Relaxed crystal structures

La4Al2O9 (P21/c), relaxed in HSE06:
{"group": "P2_1/c", "cell": {"a": 7.924, "b": 11.057, "c": 11.455, "beta": 109.77}, "sites": [["La", "4e", 0.0238, 0.0952, 0.2906], ["La", "4e", 0.1664, 0.6253, 0.5733], ["La", "4e", 0.3369, 0.1264, 0.9173], ["La", "4e", 0.4732, 0.582, 0.1898], ["Al", "4e", 0.1501, 0.1926, 0.6226], ["Al", "4e", 0.2723, 0.6945, 0.8691], ["O", "4e", 0.0639, 0.7397, 0.8788], ["O", "4e", 0.0705, 0.0085, 0.8985], ["O", "4e", 0.1382, 0.227, 0.471], ["O", "4e", 0.2029, 0.0436, 0.6758], ["O", "4e", 0.2694, 0.7184, 0.2391], ["O", "4e", 0.2805, 0.2166, 0.2469], ["O", "4e", 0.2782, 0.5432, 0.8261], ["O", "4e", 0.4154, 0.732, 0.0173], ["O", "4e", 0.425, -0.0002, 0.1058]]}

SrLaTa2O3N3 (P1), relaxed in HSE06:
{"group": "P1", "cell": {"a": 5.631, "b": 5.638, "c": 8.29, "alpha": 89.95, "beta": 89.92, "gamma": 89.1}, "sites": [["Sr", "1a", 0, 0, 0], ["Sr", "1a", 0.5012, 0.5222, 0.4975], ["La", "1a", 0.5046, 0.4952, 0.9996], ["La", "1a", 1.0002, 0.0338, 0.5014], ["Ta", "1a", 0.0059, 0.5185, 0.7553], ["Ta", "1a", 0.4922, -0.0013, 0.7564], ["Ta", "1a", 0.5043, 0.0214, 0.2561], ["Ta", "1a", 0.9943, 0.5059, 0.256], ["O", "1a", 0.2002, 0.2143, 0.7562], ["O", "1a", 0.2151, 0.2243, 0.2117], ["O", "1a", 0.2944, 0.7129, 0.2119], ["O", "1a", 0.7081, 0.2921, 0.717], ["O", "1a", 0.7871, 0.8009, 0.7059], ["O", "1a", 0.7962, 0.805, 0.2637], ["N", "1a", 0.0319, 0.4913, 0.4848], ["N", "1a", 0.2888, 0.7128, 0.7565], ["N", "1a", 0.4417, 0.0109, 0.4837], ["N", "1a", 0.5306, 0.0073, 0.9843], ["N", "1a", 0.7163, 0.2932, 0.2517], ["N", "1a", 0.9439, 0.5225, 0.984]]}

SrLaTa2O3N3 (R32), relaxed in HSE06:
{"group": "R32", "cell": {"a": 5.701, "c": 13.948}, "sites": [["Sr", "3a", 0, 0, 0], ["La", "3b", 0, 0, 0.5], ["Ta", "6c", 0, 0, 0.2415], ["O", "9d", 0.5501, 0, 0], ["N", "9e", 0.4403, 0, 0.5]]}

NaLa(CO3)2 (Pmc21), relaxed in HSE06:
{"group": "Pmc2_1", "cell": {"a": 5.17, "b": 6.462, "c": 7.224}, "sites": [["Na", "2a", 0, 0.0245, 0], ["La", "2b", 0.5, 0.3648, 0.3012], ["C", "2a", 0, 0.4705, 0.9725], ["C", "2b", 0.5, 0.0843, 0.7157], ["O", "2a", 0, 0.3561, 0.3882], ["O", "2b", 0.5, 0.2642, 0.6397], ["O", "4c", 0.2167, 0.3836, 0.0092], ["O", "4c", 0.2893, 0.0101, 0.2519]]}

SrLaTa2O3N3 (Cm), relaxed in HSE06:
{"group": "Cm", "cell": {"a": 9.9, "b": 5.704, "c": 5.728, "beta": 125.2}, "sites": [["Sr", "2a", 0, 0, 0], ["La", "2a", 0.4968, 0, 0.4827], ["Ta", "2a", 0.2415, 0, 0.7265], ["Ta", "2a", 0.7581, 0, 0.2725], ["O", "2a", 0.5205, 0, 0.9236], ["O", "4b", 0.3058, 0.2408, 0.0478], ["N", "2a", 0.0121, 0, 0.5553], ["N", "4b", 0.2312, 0.2538, 0.4743]]}
